Relaxed structures: Fm-3m Ag(110) on I-42d ZnSiAs2(101)

6 cells of Ag(110) on 2 of ZnSiAs2(101), with [1-10] along [010]; the film is strained by +0.0% and −3.1% in the plane and +1.4% along its normal. The learned potential PET-MAD placed the film on the substrate, for up to three pairs of terminations. DFT then relaxed up to 6 Å on each side of the interface, with the rest of the substrate held and the rest of the film rigid, and the same atoms of each slab alone.

The strained slab of Fm-3m Ag(110) alone (Ag48), relaxed in r2SCAN+rVV10:
48
Lattice="5.5918 0 0 0 12.2522 0 0 0 24" pbc="T T F"
Ag 1.137 2.609 6.956
Ag 3.933 2.609 6.956
Ag 1.137 6.701 6.959
Ag 3.933 6.702 6.958
Ag 1.136 10.777 6.958
Ag 3.932 10.778 6.958
Ag 2.536 0.568 8.312
Ag 5.332 0.568 8.312
Ag 2.537 4.654 8.306
Ag 5.333 4.653 8.305
Ag 2.536 8.74 8.318
Ag 5.332 8.739 8.318
Ag 1.139 2.612 9.825
Ag 3.934 2.611 9.824
Ag 1.138 6.691 9.827
Ag 3.934 6.692 9.826
Ag 1.141 10.78 9.829
Ag 3.936 10.78 9.829
Ag 2.535 0.57 11.27
Ag 5.331 0.57 11.269
Ag 2.535 4.65 11.269
Ag 5.33 4.65 11.269
Ag 2.535 8.735 11.268
Ag 5.331 8.735 11.27
Ag 1.135 2.609 12.737
Ag 3.931 2.609 12.737
Ag 1.135 6.693 12.737
Ag 3.931 6.693 12.737
Ag 1.135 10.777 12.737
Ag 3.931 10.777 12.737
Ag 2.538 0.566 14.184
Ag 5.333 0.566 14.184
Ag 2.538 4.65 14.184
Ag 5.333 4.65 14.184
Ag 2.538 8.734 14.184
Ag 5.333 8.734 14.184
Ag 1.136 2.609 15.692
Ag 3.932 2.609 15.692
Ag 1.136 6.693 15.692
Ag 3.932 6.693 15.692
Ag 1.136 10.777 15.692
Ag 3.932 10.777 15.692
Ag 2.532 0.566 17.044
Ag 5.328 0.566 17.044
Ag 2.532 4.65 17.044
Ag 5.328 4.65 17.044
Ag 2.532 8.734 17.044
Ag 5.328 8.734 17.044
